Relaxed structures from a DFT study of interstitial F in a stack of amorphous SiO2 between Ru(0001) electrodes with 1.1 more O per nm²

They can include metastable forms and reference structures, such as a clean host or a free molecule. Learned potentials proposed many of the starting structures, and made any amorphous part.

A periodic cell (FO74Ru75Si36), relaxed in r2SCAN:
186
Lattice="9.7515 0 0 0.3751 9.7442 0 0.5397 -0.2174 29.5115" pbc="T T T"
Ru 9.447 0.497 0.043
Ru 7.56 2.508 0.027
Ru 3.083 3.818 0.013
Ru 5.705 4.446 0.03
Ru 1.243 5.751 0.03
Ru 3.778 6.338 0.009
Ru 6.458 7.005 0.04
Ru 9.085 7.692 0.049
Ru 4.58 8.925 0.036
Ru 1.944 8.369 0.078
Ru 7.208 9.608 0.051
Ru 6.439 1.414 2.043
Ru 1.942 2.709 2.037
Ru 4.567 3.35 2.049
Ru 1.188 0.12 2.09
Ru 3.815 0.758 2.051
Ru 9.076 2.051 2.077
Ru 7.19 4.008 2.07
Ru 9.819 4.648 2.074
Ru 2.696 5.297 2.098
Ru 5.326 5.953 2.062
Ru 7.936 6.605 2.075
Ru 0.785 7.231 2.113
Ru 3.462 7.892 2.102
Ru 6.082 8.546 2.091
Ru 8.707 9.199 2.089
Ru 9.45 0.556 4.22
Ru 2.338 1.205 4.216
Ru 4.955 1.843 4.203
Ru 7.576 2.488 4.223
Ru 0.452 3.141 4.23
Ru 3.083 3.783 4.221
Ru 5.701 4.437 4.219
Ru 8.335 5.088 4.22
Ru 1.202 5.734 4.225
Ru 3.84 6.386 4.224
Ru 6.453 7.032 4.234
Ru 9.084 7.686 4.238
Ru 1.949 8.331 4.219
Ru 4.584 8.997 4.216
Ru 7.201 9.646 4.226
Ru 1.206 0.106 6.359
Ru 3.829 0.762 6.365
Ru 6.447 1.411 6.394
Ru 9.078 2.055 6.379
Ru 1.952 2.7 6.354
Ru 4.582 3.352 6.395
Ru 7.197 4.007 6.363
Ru 9.817 4.656 6.362
Ru 2.709 5.314 6.367
Ru 5.319 5.949 6.367
Ru 7.961 6.586 6.357
Ru 0.844 7.258 6.377
Ru 3.453 7.909 6.363
Ru 6.072 8.556 6.358
Ru 8.716 9.212 6.36
Ru 9.471 0.563 8.41
Ru 2.334 1.16 8.419
Ru 4.957 1.853 8.424
Ru 7.561 2.469 8.419
Ru 0.485 3.142 8.418
Ru 3.064 3.801 8.424
Ru 5.685 4.417 8.422
Ru 8.296 5.062 8.435
Ru 1.252 5.728 8.418
Ru 3.846 6.421 8.413
Ru 6.486 7.083 8.419
Ru 9.058 7.734 8.399
Ru 1.974 8.356 8.421
Ru 4.546 8.991 8.421
Ru 7.215 9.653 8.426
F 1.578 4.232 10.057
O 7.786 7.803 10.076
O 8.101 5.173 10.404
Si 8.082 6.594 11.159
O 9.539 6.852 11.857
O 6.858 6.66 12.219
O 5.513 8.918 12.625
O 2.689 0.55 12.861
O 4.293 6.526 12.987
Si 5.695 7.345 13.081
O 1.821 5.624 13.152
Si 0.703 6.819 13.179
O 1.517 8.201 13.381
Si 4.202 0.209 13.451
O 4.952 1.581 13.886
Si 3.297 5.579 13.858
O 4.036 4.133 13.994
Si 2.385 9.352 14.058
O 9.408 6.765 14.418
O 6.174 7.297 14.612
O 0.406 2.719 14.725
O 7.956 4.443 14.745
O 3.897 9.019 14.653
Si 4.372 2.787 14.838
O 1.188 0.356 15.234
O 2.98 2.26 15.434
O 2.98 6.14 15.354
Si 8.683 5.793 15.45
Si 9.03 3.512 15.556
Si 1.453 1.897 15.674
O 5.39 3.013 16.084
O 9.763 4.848 16.226
Si 6.273 7.234 16.205
O 7.715 6.553 16.479
O 8.489 2.523 16.748
Si 3.452 6.532 16.833
O 6.277 8.727 16.801
O 5.079 6.357 16.875
O 1.187 2.302 17.232
O 3.118 8.079 17.198
Si 5.623 2.73 17.671
O 6.298 1.281 17.963
Si 9.536 2.584 18.03
O 2.679 5.677 17.991
Si 6.198 9.511 18.206
O 4.18 2.824 18.402
O 6.578 3.827 18.352
O 4.304 -0.134 18.737
O 9.193 4.015 18.733
Si 3.4 8.65 18.691
O 2.135 9.516 19.121
O 9.578 1.511 19.246
Si 7.718 4.443 19.297
O 7.397 6.023 19.318
O 7.042 8.696 19.308
Si 2.812 5.985 19.601
O 3.7 7.36 19.657
Si 3.635 3.064 19.898
Si 1.191 1 19.989
O 2.252 2.233 20.105
Si 7.544 7.411 20.127
O 3.429 4.638 20.214
O 9.11 7.629 20.384
O 1.538 6.333 20.517
O 7.706 3.845 20.807
O 4.796 2.657 20.968
O 0.833 0.38 21.422
Si 10.054 6.828 21.416
O 6.784 7.231 21.554
O 9.368 5.503 22.049
Si 8.484 4.155 22.182
O 3.598 1.033 22.483
Si 4.663 2.252 22.516
O 10.276 7.878 22.631
O 9.405 2.909 22.689
Si 1.282 9.306 22.805
Si 6.699 7.872 23.032
O 7.755 9.132 23.089
O 5.994 1.631 23.181
O 5.224 8.494 23.231
O 7.343 4.353 23.3
O 2.703 8.726 23.296
O 4.151 3.497 23.427
Si 4.048 9.538 23.516
O 0.541 0.7 23.919
Si 6.946 0.643 24.034
Si 9.514 2.112 24.11
O 6.941 6.759 24.19
O 8.064 1.623 24.629
Si 7.062 5.201 24.638
Si 4.2 4.126 24.921
O 3.784 0.52 24.96
O 3.257 5.413 25.087
O 10.11 3.122 25.236
O 6.277 -0.157 25.26
O 5.703 4.597 25.287
O 8.237 4.978 25.716
O 3.627 2.991 25.966
Si 9.635 4.338 26.242
O 0.939 5.575 26.213
Si 3.811 1.434 26.28
O 2.71 7.679 26.309
Si 2.48 6.052 26.367
Si 5.96 -0.19 26.829
O 5.263 1.309 27.078
O 2.72 0.618 27.204
O 5.046 8.569 27.228
Si 3.334 8.668 27.47
O 7.683 9.217 27.576
O 9.471 3.744 27.75
O 3.054 5.471 27.786
Ru 2.816 0.974 29.508
Ru 5.463 1.653 29.483
Ru 0.936 2.951 29.507
Ru 8.871 4.845 29.504

A periodic cell (FO74Ru75Si36), relaxed in r2SCAN:
186
Lattice="9.7515 0 0 0.3751 9.7442 0 0.5397 -0.2174 29.5115" pbc="T T T"
Ru 9.447 0.479 0.039
Ru 7.555 2.491 0.025
Ru 3.079 3.798 0.011
Ru 5.706 4.43 0.03
Ru 1.242 5.736 0.03
Ru 3.774 6.325 0.001
Ru 6.456 6.986 0.04
Ru 9.082 7.675 0.046
Ru 4.583 8.903 0.033
Ru 1.944 8.353 0.076
Ru 7.207 9.592 0.051
Ru 3.813 0.742 2.049
Ru 6.439 1.396 2.042
Ru 1.941 2.695 2.032
Ru 4.566 3.33 2.047
Ru 1.187 0.105 2.086
Ru 9.076 2.033 2.073
Ru 7.191 3.989 2.065
Ru 9.818 4.629 2.072
Ru 2.699 5.278 2.095
Ru 5.323 5.933 2.061
Ru 7.935 6.587 2.075
Ru 0.783 7.216 2.11
Ru 3.462 7.872 2.097
Ru 6.081 8.53 2.087
Ru 8.707 9.181 2.086
Ru 9.451 0.537 4.216
Ru 2.341 1.184 4.208
Ru 4.957 1.82 4.206
Ru 7.575 2.469 4.22
Ru 0.456 3.124 4.222
Ru 3.08 3.768 4.216
Ru 5.703 4.421 4.223
Ru 8.334 5.07 4.215
Ru 1.204 5.71 4.214
Ru 3.836 6.37 4.225
Ru 6.453 7.013 4.231
Ru 9.08 7.666 4.237
Ru 1.951 8.318 4.215
Ru 4.58 8.979 4.217
Ru 7.198 9.624 4.227
Ru 1.208 0.087 6.351
Ru 3.833 0.743 6.373
Ru 6.452 1.388 6.39
Ru 9.084 2.044 6.356
Ru 1.955 2.686 6.369
Ru 4.581 3.331 6.377
Ru 7.204 3.987 6.368
Ru 9.829 4.636 6.367
Ru 2.707 5.279 6.382
Ru 5.316 5.924 6.366
Ru 7.964 6.563 6.363
Ru 0.85 7.231 6.35
Ru 3.446 7.892 6.351
Ru 6.067 8.546 6.359
Ru 8.711 9.194 6.353
Ru 9.478 0.557 8.403
Ru 2.329 1.2 8.418
Ru 4.955 1.844 8.423
Ru 7.57 2.453 8.416
Ru 0.485 3.104 8.418
Ru 3.07 3.756 8.418
Ru 5.689 4.367 8.419
Ru 8.328 5.042 8.444
Ru 1.241 5.715 8.414
Ru 3.824 6.41 8.437
Ru 6.508 7.049 8.381
Ru 9.076 7.714 8.394
Ru 1.917 8.332 8.403
Ru 4.544 8.934 8.435
Ru 7.238 9.633 8.428
F 4.487 7.607 10.137
O 7.807 7.839 10.058
O 8.061 5.206 10.404
Si 8.068 6.633 11.153
O 9.529 6.867 11.854
O 6.844 6.71 12.207
O 5.503 8.964 12.638
O 2.668 0.583 12.871
O 4.277 6.555 13.001
O 1.807 5.648 13.146
Si 5.672 7.384 13.065
Si 0.689 6.844 13.182
O 1.499 8.228 13.387
Si 4.183 0.243 13.46
O 4.933 1.616 13.892
Si 3.28 5.61 13.864
O 4.013 4.162 14.004
Si 2.366 9.379 14.065
O 9.393 6.786 14.418
O 6.165 7.327 14.597
O 0.398 2.75 14.735
O 7.944 4.463 14.748
O 3.878 9.048 14.66
Si 4.355 2.817 14.847
O 1.169 0.382 15.241
O 2.968 2.283 15.448
O 2.944 6.168 15.356
Si 8.664 5.818 15.452
Si 9.017 3.537 15.565
Si 1.44 1.921 15.683
O 5.377 3.042 16.089
O 9.742 4.876 16.236
Si 6.252 7.261 16.189
O 7.694 6.58 16.474
O 8.478 2.544 16.754
Si 3.434 6.554 16.831
O 6.253 8.75 16.795
O 5.06 6.378 16.856
O 1.174 2.324 17.242
O 3.103 8.101 17.203
Si 5.61 2.749 17.674
O 6.284 1.299 17.961
Si 9.523 2.601 18.038
O 2.67 5.695 17.991
Si 6.185 9.528 18.203
O 4.166 2.839 18.404
O 6.564 3.844 18.357
O 4.294 -0.117 18.745
O 9.181 4.032 18.742
Si 3.389 8.668 18.695
O 2.124 9.535 19.124
O 9.565 1.527 19.252
Si 7.705 4.46 19.3
O 7.389 6.04 19.315
O 7.035 8.711 19.299
Si 2.803 6.001 19.6
O 3.689 7.376 19.659
Si 3.623 3.079 19.901
Si 1.179 1.016 19.993
O 2.239 2.251 20.11
Si 7.535 7.428 20.122
O 3.42 4.655 20.216
O 9.1 7.646 20.385
O 1.526 6.347 20.515
O 7.689 3.861 20.809
O 4.785 2.669 20.969
O 0.826 0.391 21.424
Si 10.043 6.842 21.414
O 6.773 7.245 21.548
O 9.357 5.515 22.046
Si 8.476 4.165 22.181
O 3.591 1.038 22.48
Si 4.655 2.258 22.515
O 10.269 7.888 22.631
O 9.399 2.918 22.68
Si 1.276 9.315 22.805
Si 6.692 7.879 23.029
O 7.749 9.139 23.086
O 5.987 1.635 23.177
O 5.218 8.5 23.232
O 7.34 4.357 23.305
O 2.695 8.733 23.299
O 4.145 3.499 23.431
Si 4.042 9.543 23.515
O 0.536 0.71 23.919
Si 6.941 0.649 24.03
Si 9.507 2.122 24.102
O 6.936 6.766 24.185
O 8.058 1.633 24.623
Si 7.057 5.208 24.64
Si 4.197 4.127 24.923
O 3.784 0.526 24.959
O 3.248 5.41 25.087
O 10.103 3.134 25.227
O 6.277 -0.152 25.259
O 5.698 4.606 25.289
O 8.232 4.989 25.72
O 3.63 2.991 25.972
Si 9.629 4.343 26.241
O 0.934 5.58 26.22
Si 3.811 1.433 26.282
O 2.709 7.676 26.309
Si 2.477 6.05 26.368
Si 5.96 -0.193 26.827
O 5.262 1.304 27.082
O 2.72 0.611 27.203
O 5.047 8.564 27.226
Si 3.336 8.663 27.469
O 7.682 9.21 27.576
O 9.471 3.738 27.744
O 3.056 5.465 27.784
Ru 2.813 0.966 29.502
Ru 5.46 1.637 29.482
Ru 0.936 2.93 29.499
Ru 8.865 4.828 29.499

A periodic cell (FO74Ru75Si36), relaxed in r2SCAN:
186
Lattice="9.7515 0 0 0.3751 9.7442 0 0.5397 -0.2174 29.5115" pbc="T T T"
Ru 9.443 0.467 0.041
Ru 7.549 2.483 0.024
Ru 3.076 3.787 0.019
Ru 5.699 4.418 0.03
Ru 1.24 5.726 0.029
Ru 3.773 6.31 -0.001
Ru 6.454 6.978 0.042
Ru 9.078 7.665 0.049
Ru 4.578 8.897 0.035
Ru 1.94 8.345 0.073
Ru 7.202 9.579 0.055
Ru 6.435 1.385 2.044
Ru 1.933 2.685 2.037
Ru 1.184 0.096 2.085
Ru 3.806 0.73 2.053
Ru 9.071 2.024 2.075
Ru 4.559 3.324 2.053
Ru 7.188 3.979 2.063
Ru 9.815 4.621 2.073
Ru 2.691 5.27 2.096
Ru 5.319 5.927 2.064
Ru 7.93 6.577 2.075
Ru 0.781 7.204 2.112
Ru 3.456 7.862 2.099
Ru 6.076 8.517 2.09
Ru 8.702 9.17 2.089
Ru 9.443 0.527 4.217
Ru 2.336 1.176 4.211
Ru 4.951 1.807 4.21
Ru 7.572 2.46 4.223
Ru 0.446 3.112 4.225
Ru 3.072 3.757 4.223
Ru 5.7 4.413 4.222
Ru 8.328 5.059 4.219
Ru 1.197 5.701 4.22
Ru 3.837 6.354 4.22
Ru 6.446 7 4.234
Ru 9.079 7.658 4.236
Ru 1.948 8.309 4.217
Ru 4.578 8.97 4.216
Ru 7.197 9.615 4.228
Ru 0.844 7.227 6.348
Ru 1.197 0.083 6.36
Ru 3.819 0.726 6.379
Ru 6.446 1.372 6.381
Ru 9.075 2.026 6.38
Ru 1.942 2.678 6.366
Ru 4.565 3.325 6.362
Ru 7.203 3.979 6.356
Ru 9.817 4.626 6.369
Ru 2.699 5.278 6.38
Ru 5.31 5.924 6.392
Ru 7.954 6.554 6.353
Ru 3.449 7.879 6.369
Ru 6.061 8.525 6.364
Ru 8.708 9.185 6.354
Ru 9.48 0.538 8.411
Ru 2.314 1.171 8.423
Ru 4.955 1.834 8.421
Ru 7.551 2.449 8.419
Ru 0.48 3.108 8.422
Ru 3.025 3.767 8.415
Ru 5.669 4.376 8.414
Ru 8.32 5.05 8.442
Ru 1.246 5.71 8.418
Ru 3.807 6.376 8.424
Ru 6.483 7.058 8.415
Ru 9.062 7.697 8.385
Ru 1.957 8.32 8.421
Ru 4.528 8.945 8.424
Ru 7.218 9.586 8.418
F 6.063 2.851 10.057
O 7.796 7.835 10.065
O 8.131 5.21 10.406
Si 8.094 6.632 11.156
O 9.546 6.896 11.864
O 6.865 6.699 12.21
O 5.52 8.952 12.623
O 2.697 0.587 12.866
O 4.302 6.561 12.991
O 1.83 5.659 13.145
Si 5.705 7.379 13.079
Si 0.713 6.858 13.185
O 1.529 8.237 13.39
Si 4.213 0.245 13.452
O 4.962 1.615 13.889
Si 3.305 5.614 13.859
O 4.041 4.167 13.996
Si 2.397 9.388 14.066
O 9.422 6.799 14.426
O 6.19 7.331 14.609
O 0.42 2.754 14.73
O 7.97 4.476 14.747
O 3.91 9.054 14.656
Si 4.383 2.821 14.839
O 1.201 0.391 15.241
O 2.992 2.294 15.439
O 2.979 6.173 15.352
Si 8.694 5.825 15.456
Si 9.042 3.544 15.56
Si 1.466 1.932 15.68
O 5.401 3.046 16.084
O 9.772 4.88 16.233
Si 6.28 7.263 16.203
O 7.723 6.584 16.481
O 8.5 2.553 16.749
Si 3.459 6.559 16.831
O 6.28 8.753 16.804
O 5.086 6.381 16.865
O 1.198 2.337 17.238
O 3.128 8.107 17.199
Si 5.63 2.755 17.671
O 6.304 1.306 17.962
Si 9.545 2.614 18.034
O 2.688 5.703 17.989
Si 6.205 9.537 18.209
O 4.186 2.846 18.401
O 6.584 3.852 18.351
O 4.312 -0.108 18.743
O 9.198 4.044 18.738
Si 3.407 8.676 18.692
O 2.141 9.543 19.116
O 9.585 1.538 19.247
Si 7.722 4.469 19.297
O 7.398 6.047 19.315
O 7.049 8.722 19.311
Si 2.82 6.008 19.6
O 3.703 7.385 19.659
Si 3.642 3.086 19.898
Si 1.197 1.024 19.989
O 2.258 2.258 20.107
Si 7.549 7.433 20.126
O 3.44 4.662 20.212
O 9.117 7.646 20.379
O 1.544 6.35 20.517
O 7.705 3.868 20.805
O 4.801 2.675 20.969
O 0.841 0.397 21.419
Si 10.058 6.844 21.413
O 6.792 7.248 21.553
O 9.371 5.519 22.047
Si 8.485 4.172 22.181
O 3.605 1.039 22.474
Si 4.665 2.262 22.514
O 10.278 7.895 22.628
O 9.405 2.924 22.684
Si 1.286 9.322 22.801
Si 6.703 7.884 23.034
O 7.759 9.145 23.093
O 5.997 1.643 23.18
O 5.227 8.503 23.232
O 7.344 4.367 23.299
O 2.705 8.738 23.294
O 4.145 3.501 23.429
Si 4.052 9.547 23.513
O 0.544 0.715 23.914
Si 6.949 0.656 24.036
Si 9.515 2.126 24.105
O 6.944 6.771 24.191
O 8.067 1.637 24.628
Si 7.059 5.211 24.638
Si 4.195 4.129 24.921
O 3.789 0.532 24.956
O 3.243 5.41 25.085
O 10.112 3.136 25.229
O 6.279 -0.143 25.262
O 5.697 4.61 25.282
O 8.23 4.981 25.719
O 3.631 2.993 25.971
Si 9.629 4.343 26.243
O 0.929 5.584 26.218
Si 3.809 1.435 26.282
O 2.709 7.677 26.306
Si 2.473 6.052 26.367
Si 5.96 -0.188 26.831
O 5.258 1.307 27.088
O 2.718 0.61 27.199
O 5.049 8.564 27.223
Si 3.337 8.663 27.468
O 7.686 9.227 27.578
O 9.469 3.736 27.745
O 3.047 5.465 27.782
Ru 2.808 0.955 29.504
Ru 5.458 1.624 29.485
Ru 0.932 2.92 29.503
Ru 8.861 4.817 29.504

A periodic cell (FO74Ru75Si36), relaxed in r2SCAN:
186
Lattice="9.7515 0 0 0.3751 9.7442 0 0.5397 -0.2174 29.5115" pbc="T T T"
Ru 9.452 0.481 0.043
Ru 7.562 2.493 0.028
Ru 3.087 3.802 0.017
Ru 5.708 4.433 0.032
Ru 1.249 5.738 0.035
Ru 3.784 6.32 0.004
Ru 6.46 6.988 0.044
Ru 9.09 7.675 0.049
Ru 4.585 8.911 0.037
Ru 1.948 8.356 0.078
Ru 7.211 9.595 0.053
Ru 6.445 1.396 2.046
Ru 1.945 2.696 2.039
Ru 1.193 0.108 2.089
Ru 3.816 0.741 2.053
Ru 9.08 2.036 2.076
Ru 4.572 3.332 2.053
Ru 7.195 3.991 2.072
Ru 9.823 4.632 2.075
Ru 2.704 5.284 2.098
Ru 5.33 5.938 2.065
Ru 7.941 6.589 2.076
Ru 0.789 7.216 2.114
Ru 3.466 7.874 2.103
Ru 6.086 8.532 2.091
Ru 8.711 9.183 2.09
Ru 9.457 0.539 4.22
Ru 2.343 1.19 4.213
Ru 4.962 1.825 4.213
Ru 7.577 2.474 4.223
Ru 0.462 3.126 4.226
Ru 3.079 3.767 4.224
Ru 5.71 4.422 4.227
Ru 8.336 5.07 4.218
Ru 1.207 5.712 4.224
Ru 3.841 6.372 4.227
Ru 6.457 7.015 4.237
Ru 9.085 7.671 4.238
Ru 1.957 8.318 4.217
Ru 4.585 8.977 4.217
Ru 7.205 9.628 4.227
Ru 1.213 0.087 6.36
Ru 3.832 0.739 6.368
Ru 6.453 1.395 6.391
Ru 9.083 2.046 6.371
Ru 1.949 2.688 6.383
Ru 4.581 3.326 6.368
Ru 7.208 3.988 6.386
Ru 9.827 4.636 6.369
Ru 2.699 5.293 6.375
Ru 5.325 5.94 6.362
Ru 7.963 6.567 6.357
Ru 0.851 7.238 6.355
Ru 3.453 7.894 6.382
Ru 6.071 8.538 6.364
Ru 8.718 9.196 6.351
Ru 9.474 0.554 8.411
Ru 2.33 1.169 8.425
Ru 4.95 1.792 8.416
Ru 7.585 2.451 8.419
Ru 0.474 3.113 8.421
Ru 3.08 3.786 8.426
Ru 5.675 4.405 8.419
Ru 1.212 5.727 8.415
Ru 3.824 6.362 8.427
Ru 6.505 7.077 8.41
Ru 9.071 7.709 8.395
Ru 1.966 8.345 8.42
Ru 4.553 8.987 8.428
Ru 7.222 9.645 8.426
Ru 8.327 5.049 8.452
F 4.193 4.864 10.072
O 7.791 7.815 10.067
O 8.115 5.19 10.422
Si 8.084 6.617 11.163
O 9.54 6.885 11.864
O 6.856 6.69 12.216
O 5.511 8.945 12.625
O 2.685 0.574 12.871
O 4.289 6.561 12.998
O 1.819 5.647 13.144
Si 5.694 7.371 13.082
Si 0.703 6.846 13.187
O 1.518 8.224 13.398
Si 4.202 0.236 13.455
O 4.952 1.608 13.887
Si 3.296 5.604 13.854
O 4.036 4.158 13.994
Si 2.387 9.376 14.072
O 9.407 6.785 14.424
O 6.184 7.326 14.611
O 0.406 2.74 14.73
O 7.956 4.462 14.748
O 3.902 9.047 14.662
Si 4.372 2.814 14.839
O 1.192 0.379 15.248
O 2.98 2.287 15.437
O 2.966 6.158 15.351
Si 8.68 5.812 15.455
Si 9.029 3.531 15.561
Si 1.455 1.922 15.682
O 5.39 3.036 16.085
O 9.76 4.867 16.232
Si 6.27 7.253 16.204
O 7.711 6.57 16.483
O 8.489 2.541 16.752
Si 3.446 6.548 16.829
O 6.273 8.742 16.808
O 5.074 6.373 16.864
O 1.187 2.33 17.239
O 3.114 8.095 17.198
Si 5.619 2.747 17.672
O 6.293 1.297 17.965
Si 9.534 2.606 18.036
O 2.677 5.692 17.989
Si 6.193 9.527 18.212
O 4.175 2.838 18.402
O 6.573 3.843 18.354
O 4.299 -0.117 18.741
O 9.187 4.035 18.739
Si 3.395 8.666 18.69
O 2.129 9.533 19.116
O 9.575 1.53 19.249
Si 7.711 4.461 19.299
O 7.387 6.04 19.316
O 7.036 8.715 19.317
Si 2.809 5.999 19.599
O 3.693 7.375 19.657
Si 3.632 3.078 19.9
Si 1.188 1.015 19.99
O 2.249 2.247 20.108
Si 7.538 7.425 20.129
O 3.427 4.653 20.213
O 9.105 7.64 20.384
O 1.533 6.343 20.514
O 7.695 3.862 20.808
O 4.793 2.668 20.969
O 0.832 0.388 21.42
Si 10.049 6.838 21.414
O 6.781 7.237 21.556
O 9.364 5.512 22.048
Si 8.479 4.165 22.182
O 3.598 1.034 22.477
Si 4.66 2.256 22.515
O 10.272 7.887 22.63
O 9.399 2.916 22.683
Si 1.28 9.314 22.803
Si 6.696 7.876 23.036
O 7.752 9.137 23.091
O 5.991 1.635 23.18
O 5.22 8.496 23.234
O 7.34 4.36 23.304
O 2.699 8.732 23.296
O 4.144 3.496 23.431
Si 4.046 9.541 23.515
O 0.538 0.708 23.916
Si 6.944 0.648 24.034
Si 9.51 2.12 24.105
O 6.939 6.764 24.194
O 8.061 1.63 24.628
Si 7.056 5.205 24.642
Si 4.194 4.125 24.923
O 3.784 0.525 24.958
O 3.246 5.409 25.087
O 10.107 3.131 25.229
O 6.276 -0.153 25.261
O 5.696 4.602 25.288
O 8.229 4.979 25.722
O 3.626 2.99 25.971
Si 9.63 4.341 26.242
O 0.93 5.582 26.214
Si 3.81 1.432 26.282
O 2.709 7.677 26.307
Si 2.473 6.052 26.366
Si 5.96 -0.191 26.83
O 5.261 1.306 27.081
O 2.721 0.611 27.203
O 5.047 8.564 27.228
Si 3.335 8.662 27.469
O 7.684 9.217 27.577
O 9.475 3.739 27.747
O 3.046 5.469 27.784
Ru 2.817 0.964 29.506
Ru 5.466 1.633 29.491
Ru 0.94 2.933 29.505
Ru 8.873 4.831 29.504

A periodic cell (FO74Ru75Si36), relaxed in r2SCAN:
186
Lattice="9.7515 0 0 0.3751 9.7442 0 0.5397 -0.2174 29.5115" pbc="T T T"
Ru 9.447 0.489 0.042
Ru 7.557 2.501 0.027
Ru 3.08 3.81 0.012
Ru 5.704 4.44 0.029
Ru 1.24 5.747 0.03
Ru 3.773 6.334 0.003
Ru 6.457 6.998 0.04
Ru 9.082 7.685 0.048
Ru 4.58 8.915 0.036
Ru 1.945 8.361 0.077
Ru 7.207 9.603 0.052
Ru 6.437 1.407 2.044
Ru 1.941 2.706 2.034
Ru 4.566 3.343 2.048
Ru 1.185 0.115 2.088
Ru 3.813 0.754 2.05
Ru 9.075 2.044 2.075
Ru 7.189 4.001 2.068
Ru 9.817 4.64 2.073
Ru 2.699 5.287 2.096
Ru 5.322 5.942 2.061
Ru 7.935 6.598 2.074
Ru 0.782 7.228 2.111
Ru 3.46 7.883 2.096
Ru 6.081 8.543 2.088
Ru 8.705 9.192 2.089
Ru 9.452 0.544 4.222
Ru 2.337 1.196 4.208
Ru 4.954 1.831 4.208
Ru 7.574 2.482 4.222
Ru 0.454 3.135 4.224
Ru 3.078 3.781 4.22
Ru 5.701 4.434 4.225
Ru 8.333 5.081 4.216
Ru 1.201 5.722 4.214
Ru 3.838 6.381 4.221
Ru 6.451 7.026 4.229
Ru 9.084 7.678 4.24
Ru 1.951 8.328 4.217
Ru 4.581 8.988 4.216
Ru 7.196 9.635 4.228
Ru 3.447 7.902 6.329
Ru 1.199 0.096 6.365
Ru 3.836 0.752 6.371
Ru 6.452 1.405 6.389
Ru 9.08 2.05 6.362
Ru 1.951 2.7 6.367
Ru 4.579 3.342 6.375
Ru 7.2 4 6.365
Ru 9.822 4.647 6.37
Ru 2.711 5.293 6.382
Ru 5.315 5.938 6.384
Ru 7.962 6.578 6.357
Ru 0.843 7.254 6.365
Ru 6.066 8.558 6.373
Ru 8.707 9.204 6.354
Ru 9.465 0.563 8.409
Ru 2.326 1.237 8.41
Ru 4.953 1.856 8.422
Ru 7.574 2.468 8.416
Ru 0.478 3.118 8.418
Ru 3.071 3.775 8.421
Ru 5.674 4.389 8.421
Ru 8.314 5.048 8.447
Ru 1.22 5.702 8.403
Ru 3.811 6.401 8.427
Ru 6.521 7.068 8.397
Ru 9.058 7.721 8.394
Ru 1.973 8.331 8.426
Ru 4.536 8.966 8.424
Ru 7.222 9.652 8.426
O 7.788 7.811 10.069
F 3.512 7.901 10.092
O 8.094 5.182 10.417
Si 8.077 6.608 11.162
O 9.536 6.863 11.86
O 6.849 6.682 12.214
O 5.51 8.939 12.628
O 2.68 0.574 12.872
O 4.295 6.538 13.008
O 1.82 5.638 13.149
Si 5.69 7.366 13.083
Si 0.702 6.836 13.183
O 1.51 8.219 13.39
Si 4.195 0.226 13.453
O 4.947 1.597 13.889
Si 3.292 5.594 13.867
O 4.024 4.144 14.004
Si 2.381 9.368 14.065
O 9.407 6.777 14.422
O 6.186 7.324 14.61
O 0.413 2.734 14.735
O 7.961 4.453 14.749
O 3.893 9.031 14.655
Si 4.37 2.799 14.846
O 1.187 0.368 15.245
O 2.961 6.153 15.36
O 2.984 2.267 15.451
Si 8.682 5.805 15.455
Si 9.034 3.524 15.565
Si 1.456 1.908 15.686
O 5.393 3.025 16.086
O 9.762 4.862 16.235
Si 6.272 7.247 16.203
O 7.713 6.564 16.482
O 8.492 2.534 16.754
Si 3.449 6.543 16.834
O 6.272 8.735 16.811
O 5.076 6.364 16.861
O 1.188 2.314 17.243
O 3.123 8.091 17.203
Si 5.623 2.74 17.674
O 6.298 1.29 17.967
Si 9.536 2.594 18.039
O 2.681 5.688 17.994
Si 6.198 9.521 18.214
O 4.179 2.832 18.403
O 6.577 3.837 18.355
O 4.306 -0.123 18.749
O 9.192 4.025 18.741
Si 3.402 8.66 18.697
O 2.134 9.526 19.121
O 9.577 1.52 19.253
Si 7.716 4.453 19.3
O 7.396 6.033 19.317
O 7.044 8.707 19.316
Si 2.815 5.993 19.604
O 3.701 7.369 19.662
Si 3.636 3.071 19.9
Si 1.191 1.008 19.993
O 2.253 2.241 20.109
Si 7.546 7.418 20.13
O 3.433 4.646 20.216
O 9.112 7.634 20.386
O 1.54 6.338 20.52
O 7.7 3.855 20.809
O 4.798 2.661 20.968
O 0.837 0.382 21.423
Si 10.055 6.832 21.418
O 6.787 7.232 21.556
O 9.369 5.506 22.05
Si 8.484 4.158 22.183
O 3.602 1.031 22.477
Si 4.665 2.251 22.514
O 10.277 7.881 22.634
O 9.405 2.91 22.684
Si 1.285 9.308 22.806
Si 6.701 7.871 23.035
O 7.758 9.131 23.092
O 5.997 1.629 23.177
O 5.226 8.493 23.233
O 7.346 4.353 23.305
O 2.704 8.727 23.298
O 4.152 3.493 23.428
Si 4.051 9.538 23.515
O 0.543 0.703 23.919
Si 6.948 0.643 24.034
Si 9.515 2.115 24.106
O 6.942 6.759 24.192
O 8.065 1.625 24.628
Si 7.063 5.201 24.642
Si 4.201 4.123 24.921
O 3.79 0.523 24.957
O 3.255 5.408 25.085
O 10.111 3.126 25.23
O 6.279 -0.156 25.261
O 5.704 4.597 25.288
O 8.237 4.979 25.72
O 3.629 2.989 25.968
Si 9.636 4.337 26.242
O 0.941 5.574 26.217
Si 3.812 1.432 26.28
O 2.713 7.673 26.307
Si 2.483 6.047 26.367
Si 5.96 -0.192 26.829
O 5.262 1.305 27.081
O 2.719 0.612 27.198
O 5.047 8.566 27.229
Si 3.334 8.664 27.468
O 7.683 9.214 27.578
O 9.475 3.738 27.747
O 3.059 5.464 27.785
Ru 2.811 0.974 29.502
Ru 5.459 1.646 29.484
Ru 0.933 2.938 29.501
Ru 8.865 4.837 29.5
